Relaxed structures from a DFT study of these cases:
- an O vacancy near the interface of amorphous Al2O3 on amorphous In3GaZn2O8
- an O vacancy with added F near the interface of amorphous Al2O3 on amorphous In3GaZn2O8

They can include metastable forms and reference structures, such as a clean host or a free molecule. Learned potentials proposed many of the starting structures, and made any amorphous part.

A periodic cell (Al52Ga10In30O157Zn20, charge +2), relaxed in r2SCAN:
269
Lattice="11 0 0 0 11 0 0 0 26.1985" pbc="T T T"
O 7.549 9.485 0.247
O 0.363 10.083 0.204
In 8.259 3.533 0.414
In 2.567 3.734 0.641
O 5.546 7.158 0.628
Zn 3.626 0.334 0.786
Zn 6.967 0.252 0.827
O 9.231 5.207 1.006
Ga 5.732 5.267 1.057
In 3.473 7.447 1.098
In 9.409 9.128 1.076
O 6 3.198 1.162
O 1.328 7.735 1.156
O 3.857 5.207 1.428
In 0.101 6.032 1.412
Zn 0.058 2.426 1.611
O 9.193 2.242 1.722
O 3.279 9.663 1.737
O 3.295 2.031 1.93
Zn 1.344 9.727 1.958
O 1.048 3.977 2.275
O 5.842 0.107 2.432
O 9.437 7.511 2.401
O 0.857 0.803 2.566
O 8.84 10.536 2.571
Zn 8.449 5.755 2.706
In 5.335 2.121 2.784
O 6.519 5.622 2.769
O 3.938 7.241 3.176
Zn 4.088 5.151 3.423
Ga 10.319 0.115 3.493
Ga 2.329 1.544 3.486
Zn 8.857 2.72 3.542
O 0.548 6.507 3.616
O 0.227 9.45 3.624
In 4.264 9.441 3.575
O 7.154 1.954 3.953
O 9.417 4.503 3.998
Ga 10.177 7.742 4.106
In 7.234 10.693 4.142
O 4.673 3.487 4.224
O 3.495 0.337 4.29
In 0.616 4.427 4.311
Zn 2.294 7.102 4.267
O 6.122 8.919 4.252
O 10.048 1.499 4.637
In 6.356 6.867 4.566
O 2.626 5.272 4.839
O 1.739 2.555 4.925
O 8.5 7.109 4.989
O 2.915 8.687 5.22
Zn 1.16 9.491 5.354
In 6.271 2.839 5.633
O 8.788 10.162 5.581
O 6.803 4.958 5.704
O 10.806 8.106 5.896
O 6.275 0.497 5.99
In 8.914 5.008 6.023
Zn 4.242 0.479 6.053
In 3.095 3.857 6.193
O 0.053 4.815 6.307
O 5.118 6.894 6.29
In 9.142 1.025 6.477
Zn 1.126 1.566 6.55
O 4.454 2.35 6.653
O 8.135 2.928 6.729
In 8.813 8.399 6.799
O 1.249 10.623 6.864
Zn 0.339 6.55 7.042
In 3.808 8.206 7.108
Zn 5.806 5.434 7.324
O 9.305 6.446 7.632
O 4.245 10.262 7.633
O 10.61 1.735 7.703
O 2.046 2.866 7.785
O 1.716 7.721 7.886
O 7.093 8.735 7.944
In 6.357 10.749 7.992
O 4.127 4.674 8.122
Ga 0.882 9.443 8.196
O 8.262 0.546 8.376
In 3.933 2.52 8.73
In 7.727 2.756 8.789
O 10.117 9.186 8.798
O 6.793 4.785 8.941
O 5.88 1.695 8.966
In 0.397 2.925 9.183
Zn 8.58 5.635 9.212
O 4.249 7.935 9.229
O 9.451 3.888 9.621
Zn 2.252 7.429 9.833
In 6.466 8.085 9.805
O 1.72 9.614 9.85
In 3.833 10.085 9.809
O 3.131 1.079 10.027
In 9.299 0.078 10.077
In 4.766 5.155 10.069
O 5.968 10.104 10.222
Ga 10.106 8.057 10.335
O 8.444 7.212 10.413
O 10.808 1.356 10.579
O 1.812 3.596 10.618
O 0.457 6.851 10.589
Zn 1.365 0.294 10.831
O 7.959 1.728 10.843
O 4.571 3.233 10.838
Zn 5.971 1.763 10.96
O 5.948 6.489 11.132
O 3.114 6.148 11.154
O 9.854 9.54 11.512
Ga 3.014 2.458 11.627
In 9.071 3.226 11.646
In 1.269 5.258 11.818
O 3.699 9.385 11.881
Zn 7.771 6.535 12.204
In 4.444 7.402 12.312
Zn 5.553 10.258 12.342
O 2.268 0.888 12.426
O 10.74 3.907 12.472
O 7.923 4.66 12.645
O 5.45 1.1 12.661
O 6.186 8.521 12.759
Ga 9.956 8.969 13.288
O 2.846 3.135 13.404
O 8.66 7.661 13.54
In 2.412 9.432 13.519
O 0.616 8.224 13.591
O 0.983 5.47 14.005
O 3.313 7.487 13.964
Ga 1.86 1.536 14.123
Ga 6.205 1.671 14.246
Al 10.901 4.096 14.194
O 8.084 2.256 14.294
O 5.886 3.565 14.263
Al 7.617 4.122 14.316
Zn 4.057 4.105 14.48
O 1.158 10.782 14.465
In 7.101 8.668 14.596
O 0.454 2.555 14.809
O 9.492 10.003 14.806
O 6.53 10.688 14.755
Al 0.799 6.988 14.852
O 9.435 4.473 15.106
O 7.274 5.622 15.374
In 9.405 1.07 15.451
O 3.1 9.37 15.626
O 4.098 5.72 15.797
O 10.255 7.239 15.785
Al 3.651 7.628 15.782
O 5.636 7.689 15.917
Al 8.948 6.016 15.963
O 5.428 1.597 16.065
O 2.221 1.202 16.164
O 1.946 6.862 16.157
Al 1.846 10.481 16.154
O 3.047 3.516 16.331
Al 9.813 8.943 16.262
Al 5.779 5.855 16.388
Al 6.294 0.11 16.454
Al 1.254 2.607 16.639
Al 2.424 5.194 16.637
O 8.119 8.441 16.58
O 8.001 0.381 16.922
O 0.654 4.324 16.946
O 0.304 9.762 16.916
O 10.478 1.992 17.038
Al 4.588 2.839 17.029
O 5.731 4.2 17.289
Al 9.841 3.664 17.41
O 5.549 9.835 17.385
Al 6.566 8.267 17.483
O 8.935 5.234 17.566
O 8.111 2.944 17.827
O 3.823 7.809 17.802
O 6.639 6.433 17.954
Al 7.292 4.507 18.121
O 2.628 10.465 18.066
Al 4.077 9.467 18.274
Al 7.982 1.304 18.425
O 2.551 5.341 18.396
O 4.193 2.004 18.521
O 1.515 2.521 18.59
Al 0.825 9.694 18.649
Al 2.706 7.007 18.908
Al 2.606 1.125 18.952
O 6.491 0.661 19.139
Al 1.135 4.431 19.086
O 1.367 8.103 19.137
O 10.337 3.578 19.187
O 6.841 8.574 19.235
O 10.173 9.181 19.284
Al 10.918 1.872 19.449
O 0.094 5.846 19.441
O 0.873 0.26 19.544
O 9.355 0.958 19.472
Al 7.234 6.853 19.699
O 7.543 4.799 19.871
Al 9.473 5.122 19.946
Al 10.684 7.523 19.912
Al 5.125 1.583 20.023
O 8.951 6.883 20.02
O 4.504 9.431 20.082
Al 6.375 10.021 20.276
Al 9.473 10.401 20.313
O 3.369 0.942 20.547
O 3.435 6.818 20.502
O 1.885 4.31 20.837
O 5.939 6.433 20.856
O 5.96 2.875 20.981
O 7.961 10.231 21.076
O 0.511 1.964 21.19
Al 6.152 4.682 21.325
Al 4.816 7.797 21.259
O 5.601 0.396 21.382
Al 0.966 0.256 21.529
Al 3.808 10.471 21.543
O 9.849 4.699 21.621
Al 2.956 5.529 21.599
O 0.137 7.505 21.629
O 2.068 9.865 21.552
O 10.417 10.471 21.769
O 6.131 8.836 21.929
Al 1.394 3.14 22.08
O 4.377 4.621 22.179
Al 6.532 1.703 22.34
Al 1.689 8.21 22.386
Al 0.1 5.814 22.526
O 3.627 8.323 22.559
O 8.193 2.317 22.7
O 1.886 6.338 22.75
Al 7.511 9.601 22.661
O 7.191 4.892 22.832
O 2.787 2.491 23.01
Al 8.832 4.135 22.973
O 0.638 4.089 23.313
O 3.995 10.954 23.32
O 1.056 0.525 23.421
Al 10.392 9.99 23.446
Al 4.164 3.471 23.521
O 8.932 8.905 23.471
O 7.005 0.104 23.568
O 5.597 2.438 23.694
O 9.807 5.912 23.771
Al 2.689 0.943 23.897
O 0.733 8.859 23.862
O 4.972 6.433 24.071
Al 6.526 5.769 24.245
Al 4.12 7.911 24.2
Al 8.588 1.562 24.281
Al 9.206 7.388 24.436
Al 5.412 10.807 24.384
O 9.848 0.337 24.565
O 9.355 3.381 24.603
O 5.367 9.094 24.816
O 7.519 7.117 24.864
Al 0.085 3.866 24.955
Al 0.556 0.618 25.347
O 4.007 3.406 25.305
O 2.79 8.041 25.332
O 2.369 0.638 25.564
Al 5.692 2.606 25.595
O 6.57 4.604 25.578
Al 1.003 8.426 25.625
O 7.473 1.801 25.657
O 10.243 7.795 25.794
Al 6.519 8.217 25.849
O 5.196 0.782 25.85
O 0.472 2.346 25.853
O 1.02 4.967 25.967

A periodic cell (Al52Ga10In30O157Zn20, charge +2), relaxed in HSE06:
269
Lattice="11 0 0 0 11 0 0 0 26.1985" pbc="T T T"
O 7.538 9.475 0.247
O 0.334 10.07 0.209
In 8.25 3.533 0.391
In 2.574 3.752 0.642
O 5.535 7.177 0.608
Zn 6.932 0.23 0.811
Zn 3.607 0.334 0.773
O 9.241 5.18 1.019
Ga 5.734 5.294 1.038
O 5.996 3.205 1.143
In 3.474 7.464 1.094
O 1.328 7.722 1.149
In 9.388 9.116 1.063
O 3.861 5.222 1.411
In 0.09 6.038 1.395
Zn 0.054 2.445 1.6
O 9.188 2.261 1.705
O 3.267 9.669 1.746
O 3.295 2.037 1.921
Zn 1.331 9.717 1.945
O 1.054 3.983 2.28
O 5.832 0.131 2.434
O 9.441 7.513 2.389
O 0.852 0.809 2.551
O 8.831 10.519 2.563
Zn 8.446 5.758 2.695
In 5.34 2.137 2.756
O 6.511 5.66 2.754
O 3.923 7.257 3.163
Zn 4.082 5.158 3.4
Ga 10.311 0.12 3.454
Ga 2.325 1.544 3.462
Zn 8.855 2.72 3.523
O 0.541 6.515 3.612
In 4.241 9.446 3.575
O 0.219 9.461 3.617
O 7.145 1.964 3.94
O 9.409 4.506 3.998
Ga 10.178 7.755 4.089
In 7.225 10.704 4.123
O 4.681 3.492 4.188
O 6.103 8.94 4.219
O 3.454 0.322 4.297
In 0.607 4.446 4.296
Zn 2.293 7.1 4.261
In 6.36 6.902 4.546
O 10.026 1.483 4.608
O 2.629 5.271 4.829
O 1.738 2.571 4.887
O 8.491 7.137 4.966
O 2.903 8.685 5.228
Zn 1.156 9.507 5.347
In 6.274 2.88 5.587
O 8.748 10.184 5.589
O 6.8 4.99 5.673
O 10.784 8.132 5.886
Zn 4.273 0.492 6.027
O 6.285 0.506 5.976
In 8.905 5.023 6
In 3.087 3.842 6.153
O 0.038 4.847 6.28
O 5.155 6.96 6.288
In 9.108 1.054 6.444
Zn 1.117 1.574 6.501
O 4.482 2.377 6.607
O 8.091 2.953 6.716
In 8.791 8.412 6.762
O 1.187 10.639 6.863
Zn 0.314 6.575 7.017
In 3.811 8.23 7.1
Zn 5.804 5.459 7.292
O 10.569 1.913 7.545
O 9.272 6.467 7.598
O 4.273 10.275 7.626
O 2.078 2.849 7.744
O 1.708 7.724 7.872
O 7.116 8.78 7.95
In 6.379 10.779 7.967
O 4.131 4.691 8.084
Ga 0.864 9.431 8.172
O 8.277 0.587 8.37
In 3.983 2.536 8.661
In 7.727 2.793 8.773
O 10.121 9.208 8.818
O 6.782 4.816 8.922
O 5.907 1.706 8.962
In 0.374 2.981 9.072
Zn 8.553 5.682 9.19
O 4.249 7.962 9.211
O 9.448 3.943 9.605
Zn 2.219 7.47 9.827
In 6.447 8.096 9.765
O 1.762 9.614 9.796
In 3.856 10.108 9.801
O 3.169 1.106 9.954
In 4.729 5.212 10.022
In 9.255 0.119 10.092
O 5.971 10.095 10.232
Ga 10.07 8.105 10.348
O 10.809 1.369 10.38
O 8.416 7.25 10.413
O 1.758 3.704 10.5
O 0.419 6.906 10.626
Zn 1.348 0.309 10.659
O 4.556 3.281 10.75
O 7.974 1.805 10.842
Zn 5.969 1.826 10.968
O 3.084 6.189 11.136
O 5.899 6.533 11.101
Ga 2.956 2.549 11.448
O 9.84 9.597 11.526
In 9.089 3.318 11.618
In 1.225 5.286 11.776
O 3.686 9.45 11.923
O 2.07 1.075 12.229
Zn 7.73 6.611 12.217
In 4.4 7.439 12.294
Zn 5.598 10.247 12.316
O 10.809 3.778 12.498
O 7.935 4.713 12.629
O 5.501 1.09 12.657
O 6.159 8.491 12.806
O 2.926 3.24 13.253
Ga 9.961 9.041 13.308
O 8.662 7.758 13.534
O 0.66 8.427 13.728
In 2.535 9.481 13.667
Ga 1.884 1.76 13.877
O 0.891 5.585 13.894
O 3.343 7.504 13.997
O 5.894 3.577 14.247
Al 10.941 4.131 14.204
Ga 6.191 1.686 14.256
O 8.056 2.269 14.316
Al 7.624 4.143 14.295
Zn 4.076 4.15 14.469
O 1.712 0.099 14.641
In 7.076 8.659 14.633
O 9.611 10.09 14.846
O 6.559 10.69 14.797
O 0.697 2.696 14.885
Al 0.813 7.046 14.854
O 9.438 4.492 15.022
O 7.288 5.638 15.356
In 9.229 1.064 15.539
O 3.139 9.309 15.749
O 4.116 5.693 15.82
O 10.251 7.239 15.769
Al 3.663 7.569 15.84
Al 8.974 5.982 15.939
O 5.371 1.579 16.049
O 5.66 7.672 15.951
O 1.949 6.791 16.145
O 3.037 3.469 16.299
Al 9.865 8.949 16.27
Al 5.804 5.852 16.402
Al 1.976 10.495 16.351
Al 6.235 0.096 16.489
O 8.145 8.502 16.574
Al 1.206 2.613 16.705
Al 2.402 5.145 16.69
O 10.407 2.041 16.948
O 0.369 9.71 16.927
O 7.917 0.382 16.997
O 2.093 1.129 16.958
Al 4.59 2.852 17.038
O 0.638 4.327 17.002
O 5.747 4.202 17.275
O 5.543 9.794 17.418
Al 9.813 3.644 17.491
O 8.918 5.199 17.526
Al 6.618 8.26 17.505
O 8.066 2.925 17.874
O 3.861 7.691 17.854
O 6.676 6.424 17.965
Al 7.289 4.506 18.138
O 2.647 10.229 18.222
O 2.55 5.294 18.442
Al 4.124 9.339 18.352
Al 7.931 1.302 18.5
O 4.196 2.053 18.528
Al 0.867 9.633 18.689
Al 2.551 1.123 18.781
O 1.44 2.621 18.773
Al 2.714 6.948 18.968
O 6.445 0.636 19.181
Al 1.131 4.408 19.165
O 1.346 8.009 19.165
O 10.233 3.546 19.252
O 6.855 8.555 19.258
O 10.188 9.138 19.291
O 0.842 0.253 19.533
O 9.344 0.939 19.479
Al 10.902 1.88 19.549
O 0.058 5.79 19.477
Al 7.231 6.831 19.729
O 7.526 4.791 19.89
Al 10.683 7.477 19.934
Al 5.061 1.563 20.028
Al 9.45 5.091 20.014
O 8.944 6.854 20.057
O 4.539 9.361 20.142
Al 6.372 9.999 20.317
Al 9.481 10.37 20.297
O 3.341 0.886 20.454
O 3.435 6.788 20.564
O 1.856 4.335 20.925
O 5.932 6.412 20.881
O 5.926 2.859 20.992
O 7.967 10.235 21.081
O 0.482 1.931 21.267
Al 4.828 7.781 21.313
O 5.567 0.383 21.407
Al 6.13 4.662 21.35
Al 0.972 0.219 21.481
O 2.063 9.831 21.543
Al 3.787 10.466 21.513
O 0.151 7.455 21.646
O 9.841 4.671 21.675
Al 2.95 5.525 21.681
O 10.426 10.437 21.748
O 6.168 8.813 21.963
Al 1.379 3.121 22.117
O 4.364 4.593 22.231
Al 6.511 1.696 22.329
Al 1.688 8.183 22.405
Al 0.109 5.788 22.564
O 3.62 8.317 22.579
O 8.165 2.312 22.709
Al 7.544 9.6 22.672
O 7.177 4.876 22.847
O 1.888 6.337 22.826
O 2.762 2.437 23.028
Al 8.809 4.111 23
O 0.644 4.077 23.349
O 3.969 10.93 23.307
O 1.017 0.444 23.431
Al 10.439 10.017 23.44
Al 4.143 3.412 23.534
O 8.967 8.922 23.477
O 7.02 0.104 23.574
O 5.576 2.39 23.704
O 9.815 5.908 23.801
Al 2.646 0.879 23.892
O 0.731 8.83 23.871
O 4.988 6.47 24.062
Al 6.527 5.785 24.242
Al 4.117 7.93 24.214
Al 8.54 1.521 24.274
Al 9.223 7.401 24.427
Al 5.401 10.82 24.353
O 9.829 0.338 24.57
O 9.338 3.37 24.615
O 7.527 7.137 24.843
O 5.359 9.117 24.814
Al 0.066 3.854 24.973
O 4.004 3.392 25.313
Al 0.525 0.609 25.362
O 2.792 8.055 25.35
O 2.337 0.612 25.562
Al 5.676 2.581 25.599
O 6.579 4.64 25.59
Al 0.996 8.419 25.627
O 7.45 1.799 25.657
O 5.18 0.766 25.842
O 10.239 7.785 25.807
Al 6.512 8.222 25.82
O 0.458 2.333 25.854
O 1.012 4.943 25.986

A periodic cell (Al52Ga10In30O157Zn20, charge +1, net moment 1 μB), relaxed in HSE06:
269
Lattice="11 0 0 0 11 0 0 0 26.1985" pbc="T T T"
O 7.535 9.477 0.239
O 0.326 10.068 0.198
In 8.23 3.545 0.389
In 2.581 3.773 0.642
O 5.517 7.182 0.56
Zn 6.927 0.24 0.796
Zn 3.586 0.37 0.774
O 9.248 5.191 0.988
Ga 5.733 5.31 1.02
O 5.992 3.216 1.123
In 3.467 7.487 1.086
O 1.319 7.723 1.128
In 9.385 9.114 1.064
O 3.865 5.24 1.404
In 0.108 6.023 1.405
Zn 0.056 2.458 1.602
O 9.185 2.292 1.702
O 3.267 9.691 1.732
O 3.292 2.071 1.914
Zn 1.332 9.731 1.942
O 1.05 4.014 2.27
O 5.85 0.167 2.419
O 9.469 7.516 2.389
O 0.865 0.838 2.558
O 8.86 10.537 2.554
O 6.538 5.692 2.714
Zn 8.475 5.76 2.684
In 5.354 2.164 2.765
O 3.94 7.287 3.14
Zn 4.118 5.192 3.404
Ga 10.328 0.134 3.474
Ga 2.336 1.583 3.479
Zn 8.876 2.76 3.527
O 0.576 6.54 3.612
O 0.247 9.481 3.621
In 4.263 9.48 3.566
O 7.167 2.005 3.939
O 9.45 4.543 4
Ga 10.21 7.775 4.095
In 7.252 10.747 4.124
O 4.724 3.53 4.181
O 6.145 8.973 4.16
O 3.501 0.373 4.272
In 0.65 4.474 4.313
Zn 2.328 7.138 4.274
In 6.417 6.942 4.521
O 10.055 1.527 4.6
O 2.665 5.307 4.824
O 1.777 2.618 4.913
O 8.534 7.179 4.979
O 2.95 8.726 5.216
Zn 1.196 9.532 5.364
In 6.299 2.911 5.609
O 6.843 5.027 5.64
O 8.79 10.228 5.579
O 10.824 8.164 5.888
Zn 4.284 0.546 6.026
O 6.307 0.553 5.959
In 8.944 5.056 6.015
In 3.127 3.95 6.225
O 0.089 4.888 6.299
O 5.235 7.041 6.266
In 9.156 1.111 6.445
Zn 1.189 1.647 6.554
O 4.481 2.424 6.621
O 8.137 3.01 6.739
In 8.835 8.457 6.781
O 1.251 10.705 6.851
Zn 0.362 6.633 7.036
In 3.901 8.297 7.109
Zn 5.879 5.535 7.266
O 10.628 1.905 7.607
O 9.336 6.495 7.616
O 4.313 10.325 7.594
O 2.094 2.973 7.82
O 1.784 7.825 7.861
In 6.421 10.806 7.948
O 4.194 4.785 8.032
O 7.219 8.832 8.045
Ga 0.954 9.544 8.208
O 8.319 0.639 8.338
In 4.015 2.578 8.701
In 7.755 2.822 8.821
O 10.198 9.277 8.835
O 5.944 1.763 8.944
O 6.845 4.858 8.899
In 0.366 3.095 9.078
Zn 8.612 5.703 9.21
O 4.407 8.092 9.256
O 9.456 3.94 9.734
Zn 2.293 7.581 9.777
In 3.918 10.16 9.82
O 3.202 1.104 9.91
O 1.794 9.72 9.856
In 9.348 0.105 10.03
In 4.885 5.284 9.975
In 6.592 8.261 9.952
O 6.02 10.304 10.203
O 8.544 7.257 10.44
Ga 10.178 8.148 10.359
O 10.828 1.454 10.491
Zn 1.51 0.542 10.696
O 4.455 3.388 10.662
O 1.429 3.82 10.731
O 0.557 7.011 10.671
O 8.027 1.676 10.847
Zn 6.062 1.37 10.879
O 3.234 6.362 10.989
O 6.074 6.507 11.172
O 9.879 9.605 11.548
Ga 2.931 2.969 11.603
In 9.332 3.016 11.668
In 1.498 5.552 11.908
O 3.657 9.553 12.033
Zn 7.918 6.384 12.148
In 4.505 7.527 12.215
O 2.225 1.424 12.338
O 5.377 1.247 12.67
O 6.205 8.641 12.656
O 8.325 4.563 12.752
Zn 5.394 10.367 12.834
O 2.869 4.263 12.935
O 10.429 2.468 13.334
Ga 9.88 8.966 13.275
O 8.632 7.631 13.512
In 2.356 9.316 13.613
Ga 1.131 1.565 13.74
O 0.348 5.447 13.73
O 0.55 8.225 13.688
O 3.411 7.403 13.918
Ga 5.978 1.963 14.214
O 5.828 3.824 14.178
Al 7.638 4.126 14.344
Zn 4.057 4.562 14.301
O 7.815 2.287 14.446
Al 10.835 3.889 14.382
O 1.255 10.916 14.509
In 7.041 8.507 14.562
O 6.329 10.474 14.709
Al 0.57 6.845 14.802
O 9.476 9.995 14.81
O 1.205 2.938 14.927
In 9.122 1.021 15.418
O 9.433 4.316 15.38
O 7.306 5.619 15.403
O 2.96 9.262 15.644
O 10.159 7.173 15.846
Al 3.587 7.53 15.777
O 4.091 5.702 15.907
O 1.867 6.635 15.933
O 5.614 7.637 15.92
O 5.302 1.578 15.954
Al 8.913 5.942 16.113
Al 1.787 10.448 16.241
Al 6.118 0.036 16.346
Al 9.767 8.912 16.263
Al 5.789 5.824 16.439
O 3.059 3.471 16.476
O 8.078 8.44 16.572
O 10.434 2.021 16.687
Al 1.34 2.607 16.704
Al 2.4 5.11 16.706
O 7.799 0.323 16.879
O 2.095 1.037 16.864
O 0.26 9.669 16.923
Al 4.579 2.817 17.043
O 0.633 4.295 17.069
Al 9.793 3.589 17.338
O 5.752 4.151 17.276
O 5.453 9.785 17.382
Al 6.548 8.26 17.477
O 8.878 5.164 17.693
O 8.057 2.839 17.796
O 3.747 7.691 17.789
O 6.613 6.42 17.966
Al 7.267 4.383 18.171
O 2.57 10.171 18.204
Al 4.059 9.319 18.343
Al 7.888 1.21 18.408
O 2.502 5.307 18.448
O 4.204 1.93 18.491
Al 2.533 1.031 18.732
O 1.435 2.537 18.716
Al 0.808 9.591 18.674
Al 2.668 6.942 18.973
Al 1.064 4.368 19.08
O 1.281 7.969 19.149
O 6.44 0.584 19.185
O 10.215 3.473 19.158
O 6.814 8.549 19.227
O 10.13 9.093 19.284
O 9.324 0.874 19.372
O 0.795 0.205 19.516
Al 10.88 1.835 19.512
O 0.011 5.753 19.459
Al 7.181 6.822 19.7
O 7.464 4.703 19.899
Al 9.403 5.036 19.921
Al 10.621 7.433 19.92
Al 5.034 1.498 20.022
O 8.885 6.806 20.032
O 4.501 9.319 20.121
Al 6.343 9.972 20.303
Al 9.447 10.347 20.276
O 3.297 0.827 20.434
O 3.408 6.776 20.553
O 1.818 4.297 20.875
O 5.899 6.379 20.853
O 5.876 2.807 20.985
O 7.938 10.223 21.07
O 0.45 1.905 21.231
Al 6.103 4.621 21.326
Al 4.806 7.746 21.312
O 5.525 0.332 21.397
Al 0.948 0.193 21.45
O 2.014 9.789 21.516
Al 3.745 10.406 21.51
O 9.803 4.639 21.609
Al 2.91 5.486 21.636
O 0.099 7.435 21.627
O 10.391 10.433 21.727
O 6.156 8.776 21.936
Al 1.341 3.101 22.081
O 4.329 4.567 22.199
Al 6.488 1.653 22.323
Al 1.645 8.156 22.384
Al 0.063 5.761 22.506
O 3.597 8.329 22.558
O 8.14 2.3 22.69
Al 7.514 9.588 22.66
O 7.144 4.858 22.824
O 1.851 6.312 22.775
O 2.724 2.429 23.008
Al 8.785 4.114 22.962
O 0.599 4.059 23.313
O 3.929 10.915 23.298
O 0.992 0.424 23.406
Al 10.418 10.019 23.423
O 6.974 0.09 23.544
Al 4.116 3.394 23.509
O 8.945 8.923 23.462
O 5.546 2.368 23.687
O 9.767 5.896 23.745
O 0.703 8.815 23.85
Al 2.612 0.874 23.875
O 4.974 6.48 23.99
Al 6.506 5.788 24.211
Al 4.103 7.937 24.194
Al 8.555 1.563 24.268
Al 5.367 10.828 24.341
Al 9.209 7.395 24.401
O 9.811 0.341 24.555
O 9.318 3.371 24.586
O 7.509 7.14 24.812
O 5.348 9.12 24.792
Al 0.052 3.845 24.954
O 3.99 3.4 25.289
O 2.778 8.054 25.327
Al 0.501 0.606 25.36
O 2.313 0.626 25.548
O 7.439 1.806 25.637
Al 5.662 2.586 25.583
O 6.561 4.649 25.562
Al 0.977 8.413 25.612
O 5.161 0.773 25.83
O 0.415 2.326 25.841
O 10.22 7.786 25.781
Al 6.508 8.233 25.798
O 1.008 4.933 25.958
